Relaxed structures: P63/mmc Zn(0001) on Fm-3m YP(100)

21 cells of Zn(0001) on 8 of YP(100), with [11-20] along [011]; the film is strained by +1.7% and +0.7% in the plane and −2.9% along its normal. The learned potential PET-MAD placed the film on the substrate, for up to three pairs of terminations. DFT then relaxed up to 6 Å on each side of the interface, with the rest of the substrate held and the rest of the film rigid, and the same atoms of each slab alone.

The interface (P40Y40Zn105), relaxed in r2SCAN+rVV10:
185
Lattice="-8.018 0 0 -4.009 -16.036 0 0 0 38.4" pbc="T T F"
P -10.022 -14.028 7.502
P -6.013 -14.028 7.502
P -10.022 -10.019 7.502
P -6.013 -10.019 7.502
P -6.013 -6.01 7.502
P -2.004 -6.01 7.502
P -6.013 -2.001 7.502
P -2.004 -2.001 7.502
Y -8.019 -16.032 7.62
Y -4.01 -16.032 7.62
Y -8.019 -12.023 7.62
Y -4.01 -12.023 7.62
Y -8.019 -8.014 7.62
Y -4.01 -8.014 7.62
Y -8.019 -4.005 7.62
Y -4.01 -4.005 7.62
Y -10.023 -14.03 10.348
Y -6.014 -14.03 10.348
Y -10.023 -10.021 10.348
Y -6.014 -10.021 10.348
Y -6.014 -6.012 10.348
Y -2.005 -6.012 10.348
Y -6.014 -2.003 10.348
Y -2.005 -2.003 10.348
P -8.021 -16.034 10.374
P -4.012 -16.034 10.374
P -8.021 -12.025 10.374
P -4.012 -12.025 10.374
P -8.021 -8.016 10.374
P -4.012 -8.016 10.374
P -8.021 -4.007 10.374
P -4.012 -4.007 10.374
P -10.022 -14.031 13.193
P -6.013 -14.031 13.193
Y -8.018 -12.027 13.193
Y -4.009 -12.027 13.193
P -10.023 -10.023 13.193
P -6.013 -10.023 13.193
Y -8.018 -8.018 13.193
Y -4.009 -8.018 13.193
P -6.013 -6.013 13.193
P -2.005 -6.013 13.193
Y -8.018 -4.009 13.193
Y -4.009 -4.009 13.193
P -6.013 -2.005 13.193
P -2.005 -2.005 13.193
Y -4.009 0 13.193
Y 0 0 13.193
Y -10.019 -14.035 16.013
Y -6.021 -14.034 16.015
P -8.019 -12.027 16.042
Y -10.016 -10.024 16.016
Y -6.022 -10.023 16.019
P -8.018 -8.016 16.034
Y -6.023 -6.018 16.005
Y -1.996 -6.017 16.002
P -8.019 -4.01 15.998
P -4.011 -4.016 15.99
Y -6.012 -2.007 15.996
Y -2.01 -2.006 15.998
P -4.01 -0.004 16.023
P -4.011 -12.028 16.07
P -4.011 -8.013 16.06
P -0.002 -0.01 16.057
Y -8.021 -3.983 18.749
Y -4.01 -4.037 18.722
P -10.016 -14.052 18.814
P -6.027 -14.05 18.826
P -10.014 -10.013 18.824
P -6.027 -10.012 18.838
Y -8.018 -7.985 18.84
P -1.991 -5.991 18.847
P -6 -2.035 18.832
P -2.023 -2.033 18.838
Y -4.012 -0.042 18.813
Y -8.021 -12.034 18.861
Y -4.01 -12.03 18.884
Y -4.007 -8.011 18.855
P -6.029 -5.99 18.873
Y -0.003 -0.011 18.861
Zn -9.451 -14.262 21.185
Zn -6.658 -14.272 21.196
Zn -9.449 -9.833 21.201
Zn -6.666 -9.845 21.215
Zn -1.437 -5.321 21.249
Zn -5.448 -2.711 21.22
Zn -2.633 -2.721 21.234
Zn -6.653 -5.301 21.291
Zn -4.043 -14.304 21.898
Zn -4.045 -9.789 21.89
Zn -5.39 -7.534 21.879
Zn -2.715 -7.521 21.901
Zn -4.035 -5.054 21.857
Zn -8.05 -2.956 21.873
Zn -6.721 -0.525 21.894
Zn -4.047 -0.471 21.941
Zn -1.37 -0.532 21.88
Zn -8.058 -12.072 21.988
Zn -5.398 -12.054 21.962
Zn -10.714 -12.047 21.966
Zn -8.06 -7.609 21.97
Zn -5.425 -5.878 23.971
Zn -2.688 -5.885 24.014
Zn -5.38 -1.373 24.042
Zn -2.723 -1.374 24.041
Zn -10.7 -15.076 24.126
Zn -5.424 -15.074 24.111
Zn -9.386 -12.799 24.144
Zn -5.422 -10.468 24.103
Zn -2.687 -10.472 24.114
Zn -8.063 -10.444 24.097
Zn -8.065 -5.868 24.058
Zn -6.705 -3.634 24.077
Zn -1.405 -3.637 24.059
Zn -8.06 -1.356 24.146
Zn -8.062 -15.049 24.151
Zn -6.738 -12.796 24.151
Zn -4.052 -12.797 24.197
Zn -9.396 -8.202 24.153
Zn -6.727 -8.196 24.159
Zn -4.056 -8.183 24.186
Zn -4.055 -3.608 24.155
Zn -9.397 -14.313 26.404
Zn -6.724 -14.313 26.404
Zn -4.051 -14.313 26.404
Zn -10.733 -12.022 26.404
Zn -8.06 -12.022 26.404
Zn -5.388 -12.022 26.404
Zn -9.397 -9.731 26.404
Zn -6.724 -9.731 26.404
Zn -4.051 -9.731 26.404
Zn -8.06 -7.44 26.404
Zn -5.388 -7.44 26.404
Zn -2.715 -7.44 26.404
Zn -6.724 -5.149 26.404
Zn -4.051 -5.149 26.404
Zn -1.379 -5.149 26.404
Zn -8.06 -2.859 26.404
Zn -5.388 -2.859 26.404
Zn -2.715 -2.859 26.404
Zn -6.724 -0.568 26.404
Zn -4.051 -0.568 26.404
Zn -1.379 -0.568 26.404
Zn -10.738 -15.074 28.654
Zn -8.065 -15.074 28.654
Zn -5.393 -15.074 28.654
Zn -9.402 -12.784 28.654
Zn -6.729 -12.784 28.654
Zn -4.056 -12.784 28.654
Zn -8.065 -10.493 28.654
Zn -5.393 -10.493 28.654
Zn -2.72 -10.493 28.654
Zn -9.402 -8.202 28.654
Zn -6.729 -8.202 28.654
Zn -4.056 -8.202 28.654
Zn -8.065 -5.911 28.654
Zn -5.393 -5.911 28.654
Zn -2.72 -5.911 28.654
Zn -6.729 -3.62 28.654
Zn -4.056 -3.62 28.654
Zn -1.384 -3.62 28.654
Zn -8.065 -1.329 28.654
Zn -5.393 -1.329 28.654
Zn -2.72 -1.329 28.654
Zn -9.408 -14.31 30.991
Zn -6.735 -14.31 30.991
Zn -4.063 -14.31 30.991
Zn -10.745 -12.019 30.991
Zn -8.072 -12.019 30.991
Zn -5.399 -12.019 30.991
Zn -9.408 -9.728 30.991
Zn -6.735 -9.728 30.991
Zn -4.063 -9.728 30.991
Zn -8.072 -7.437 30.991
Zn -5.399 -7.437 30.991
Zn -2.727 -7.437 30.991
Zn -6.735 -5.146 30.991
Zn -4.063 -5.146 30.991
Zn -1.39 -5.146 30.991
Zn -8.072 -2.856 30.991
Zn -5.399 -2.856 30.991
Zn -2.727 -2.856 30.991
Zn -6.735 -0.565 30.991
Zn -4.063 -0.565 30.991
Zn -1.39 -0.565 30.991

The strained slab of P63/mmc Zn(0001) alone (Zn105), relaxed in r2SCAN+rVV10:
105
Lattice="-8.018 0 0 -4.009 -16.036 0 0 0 22.4" pbc="T T F"
Zn -9.402 -14.338 6.578
Zn -6.729 -14.338 6.578
Zn -4.056 -14.338 6.578
Zn -10.738 -12.047 6.578
Zn -8.065 -12.047 6.578
Zn -5.393 -12.047 6.578
Zn -9.402 -9.757 6.578
Zn -6.729 -9.757 6.578
Zn -4.056 -9.757 6.578
Zn -8.065 -7.466 6.578
Zn -5.393 -7.466 6.578
Zn -2.72 -7.466 6.578
Zn -6.729 -5.175 6.578
Zn -4.056 -5.175 6.578
Zn -1.384 -5.175 6.578
Zn -8.065 -2.884 6.578
Zn -5.393 -2.884 6.578
Zn -2.72 -2.884 6.578
Zn -6.729 -0.593 6.578
Zn -4.056 -0.593 6.578
Zn -1.384 -0.593 6.578
Zn -10.74 -15.09 8.924
Zn -8.068 -15.09 8.924
Zn -5.395 -15.09 8.924
Zn -9.404 -12.799 8.924
Zn -6.731 -12.799 8.924
Zn -4.059 -12.799 8.924
Zn -8.068 -10.508 8.924
Zn -5.395 -10.508 8.924
Zn -2.722 -10.508 8.924
Zn -9.404 -8.218 8.924
Zn -6.731 -8.218 8.924
Zn -4.059 -8.218 8.924
Zn -8.068 -5.927 8.924
Zn -5.395 -5.927 8.924
Zn -2.722 -5.927 8.924
Zn -6.731 -3.636 8.924
Zn -4.059 -3.636 8.924
Zn -1.386 -3.636 8.924
Zn -8.068 -1.345 8.924
Zn -5.395 -1.345 8.924
Zn -2.722 -1.345 8.924
Zn -9.4 -14.332 11.198
Zn -6.728 -14.332 11.198
Zn -4.055 -14.332 11.198
Zn -10.736 -12.041 11.198
Zn -8.064 -12.041 11.198
Zn -5.391 -12.041 11.198
Zn -9.4 -9.751 11.198
Zn -6.728 -9.751 11.198
Zn -4.055 -9.751 11.198
Zn -8.064 -7.46 11.198
Zn -5.391 -7.46 11.198
Zn -2.718 -7.46 11.198
Zn -6.728 -5.169 11.198
Zn -4.055 -5.169 11.198
Zn -1.382 -5.169 11.198
Zn -8.064 -2.878 11.198
Zn -5.391 -2.878 11.198
Zn -2.718 -2.878 11.198
Zn -6.728 -0.587 11.198
Zn -4.055 -0.587 11.198
Zn -1.382 -0.587 11.198
Zn -10.742 -15.094 13.448
Zn -8.069 -15.094 13.448
Zn -5.396 -15.094 13.448
Zn -9.405 -12.803 13.448
Zn -6.732 -12.803 13.448
Zn -4.06 -12.803 13.448
Zn -8.069 -10.512 13.448
Zn -5.396 -10.512 13.448
Zn -2.724 -10.512 13.448
Zn -9.405 -8.221 13.448
Zn -6.732 -8.221 13.448
Zn -4.06 -8.221 13.448
Zn -8.069 -5.93 13.448
Zn -5.396 -5.93 13.448
Zn -2.724 -5.93 13.448
Zn -6.732 -3.639 13.448
Zn -4.06 -3.639 13.448
Zn -1.387 -3.639 13.448
Zn -8.069 -1.349 13.448
Zn -5.396 -1.349 13.448
Zn -2.724 -1.349 13.448
Zn -9.412 -14.329 15.785
Zn -6.739 -14.329 15.785
Zn -4.066 -14.329 15.785
Zn -10.748 -12.038 15.785
Zn -8.075 -12.038 15.785
Zn -5.403 -12.038 15.785
Zn -9.412 -9.748 15.785
Zn -6.739 -9.748 15.785
Zn -4.066 -9.748 15.785
Zn -8.075 -7.457 15.785
Zn -5.403 -7.457 15.785
Zn -2.73 -7.457 15.785
Zn -6.739 -5.166 15.785
Zn -4.066 -5.166 15.785
Zn -1.394 -5.166 15.785
Zn -8.075 -2.875 15.785
Zn -5.403 -2.875 15.785
Zn -2.73 -2.875 15.785
Zn -6.739 -0.584 15.785
Zn -4.066 -0.584 15.785
Zn -1.394 -0.584 15.785
